Relaxed crystal structures

CaMn2AsN (Cmcm), relaxed in r2SCAN:
{"group": "Cmcm", "cell": {"a": 3.763, "b": 11.663, "c": 7.258}, "sites": [["Ca", "4c", 0, 0.4668, 0.25], ["Mn", "8f", 0, 0.1573, 0.0526], ["As", "4c", 0, 0.7368, 0.25], ["N", "4a", 0, 0, 0]]}

Ca2MnAsN (P4/mmm), relaxed in r2SCAN:
{"group": "P4/mmm", "cell": {"a": 4.843, "c": 3.979}, "sites": [["N", "1a", 0, 0, 0], ["Mn", "1b", 0, 0, 0.5], ["Ca", "2f", 0, 0.5, 0], ["As", "1d", 0.5, 0.5, 0.5]]}

CaMo2As2 (P-6m2), relaxed in r2SCAN:
{"group": "P-6m2", "cell": {"a": 9.435, "c": 4.419}, "sites": [["As", "3j", 0.8079, 0.1921, 0], ["As", "3k", 0.1872, 0.8128, 0.5], ["Mo", "3k", 0.9059, 0.0941, 0.5], ["Mo", "3j", 0.0977, 0.9023, 0], ["Ca", "3k", 0.5269, 0.4731, 0.5]]}

Ca2Mo3As3 (P-6m2), relaxed in r2SCAN:
{"group": "P-6m2", "cell": {"a": 9.347, "c": 4.434}, "sites": [["As", "3j", 0.8064, 0.1936, 0], ["As", "3k", 0.1932, 0.8068, 0.5], ["Mo", "3k", 0.9056, 0.0944, 0.5], ["Mo", "3j", 0.0957, 0.9043, 0], ["Ca", "3k", 0.5346, 0.4654, 0.5], ["Ca", "1c", "1/3", "2/3", 0]]}

CaZn2AsN (Cmcm), relaxed in r2SCAN:
{"group": "Cmcm", "cell": {"a": 3.765, "b": 12.371, "c": 7.066}, "sites": [["Ca", "4c", 0, 0.4758, 0.25], ["Zn", "8f", 0, 0.1512, 0.0492], ["As", "4c", 0, 0.7326, 0.25], ["N", "4a", 0, 0, 0]]}

BaZn2AsN (Cmcm), relaxed in r2SCAN:
{"group": "Cmcm", "cell": {"a": 4.088, "b": 12.407, "c": 7.526}, "sites": [["Ba", "4c", 0, 0.4464, 0.25], ["Zn", "8f", 0, 0.1458, 0.0719], ["As", "4c", 0, 0.7255, 0.25], ["N", "4a", 0, 0, 0]]}

K2CaTaAs3 (Pnma), relaxed in r2SCAN:
{"group": "Pnma", "cell": {"a": 14.402, "b": 4.27, "c": 14.157}, "sites": [["K", "4c", 0.2678, 0.25, 0.2988], ["K", "4c", 0.5989, 0.25, 0.403], ["Ca", "4c", 0.3821, 0.25, 0.0011], ["Ta", "4c", 0.5473, 0.25, 0.8046], ["As", "4c", 0.5723, 0.25, 0.64], ["As", "4c", 0.6989, 0.25, 0.8839], ["As", "4c", 0.0402, 0.25, 0.3582]]}

K5LiCa3Ge6As12 (P-62m), relaxed in r2SCAN:
{"group": "P-62m", "cell": {"a": 14.721, "c": 3.961}, "sites": [["K", "3f", 0.5352, 0, 0], ["K", "2c", "1/3", "2/3", 0], ["Li", "1a", 0, 0, 0], ["Ca", "3g", 0.1695, 0, 0.5], ["Ge", "6j", 0.3404, 0.1782, 0], ["As", "3f", 0.3168, 0, 0], ["As", "3f", 0.8376, 0, 0], ["As", "6k", 0.447, 0.2689, 0.5]]}

Na2CaTaAs3 (Pnma), relaxed in r2SCAN:
{"group": "Pnma", "cell": {"a": 12.172, "b": 4.268, "c": 13.494}, "sites": [["Na", "4c", 0.2466, 0.25, 0.2753], ["Na", "4c", 0.553, 0.25, 0.3993], ["Ca", "4c", 0.3411, 0.25, -0.0134], ["Ta", "4c", 0.5725, 0.25, 0.7982], ["As", "4c", 0.6206, 0.25, 0.6253], ["As", "4c", 0.7463, 0.25, 0.8845], ["As", "4c", 0.0262, 0.25, 0.355]]}

KNaCaTaAs3 (Pnma), relaxed in r2SCAN:
{"group": "Pnma", "cell": {"a": 12.528, "b": 4.315, "c": 13.928}, "sites": [["Na", "4c", 0.2356, 0.25, 0.2645], ["K", "4c", 0.5482, 0.25, 0.4037], ["Ca", "4c", 0.3477, 0.25, -0.0211], ["Ta", "4c", 0.5832, 0.25, 0.8074], ["As", "4c", 0.6413, 0.25, 0.6432], ["As", "4c", 0.7451, 0.25, 0.9003], ["As", "4c", 0.0175, 0.25, 0.3539]]}

Na2CaTaAs3 (Pnma), relaxed in r2SCAN:
{"group": "Pnma", "cell": {"a": 12.574, "b": 4.282, "c": 13.731}, "sites": [["Ca", "4c", 0.2676, 0.25, 0.2937], ["Na", "4c", 0.5753, 0.25, 0.4026], ["Na", "4c", 0.3643, 0.25, 0.0049], ["Ta", "4c", 0.552, 0.25, 0.7933], ["As", "4c", 0.5952, 0.25, 0.6212], ["As", "4c", 0.7261, 0.25, 0.8683], ["As", "4c", 0.0412, 0.25, 0.344]]}

KNaCaNbAs3 (Pnma), relaxed in r2SCAN:
{"group": "Pnma", "cell": {"a": 12.54, "b": 4.323, "c": 13.907}, "sites": [["Na", "4c", 0.2359, 0.25, 0.2653], ["K", "4c", 0.5488, 0.25, 0.4033], ["Ca", "4c", 0.3496, 0.25, -0.0211], ["Nb", "4c", 0.5826, 0.25, 0.8067], ["As", "4c", 0.6414, 0.25, 0.6421], ["As", "4c", 0.7446, 0.25, 0.8998], ["As", "4c", 0.0188, 0.25, 0.3546]]}

CaFe2AsN (Cmcm), relaxed in r2SCAN:
{"group": "Cmcm", "cell": {"a": 3.627, "b": 10.995, "c": 7.214}, "sites": [["Ca", "4c", 0, 0.4635, 0.25], ["Fe", "8f", 0, 0.1623, 0.049], ["As", "4c", 0, 0.7349, 0.25], ["N", "4a", 0, 0, 0]]}
